Relaxed surfaces of La2Cu2Co (Cmcm)

Miller indices refer to the conventional cell with roughly a = 3.9 Å, b = 26.2 Å, c = 4.0 Å. A slab's termination, or an adsorbate's site, needn't be the most stable one. Unless it was free, the lattice is the bulk crystal's, which may come from another functional.

A (010) slab (2 Co, 4 Cu and 4 La atoms), relaxed in PBEsol:
10
Lattice="3.8985 0 0 0 3.9913 0 0 0 26.2687" pbc="T T F"
La 0 2.993 7.782
Co 1.949 0.998 8.692
Cu 1.949 2.993 10.023
La 0 0.998 11.191
Cu 1.949 2.993 12.474
Cu 1.949 0.998 13.795
La 0 2.993 15.078
Cu 1.949 0.998 16.246
Co 1.949 2.993 17.577
La 0 0.998 18.487
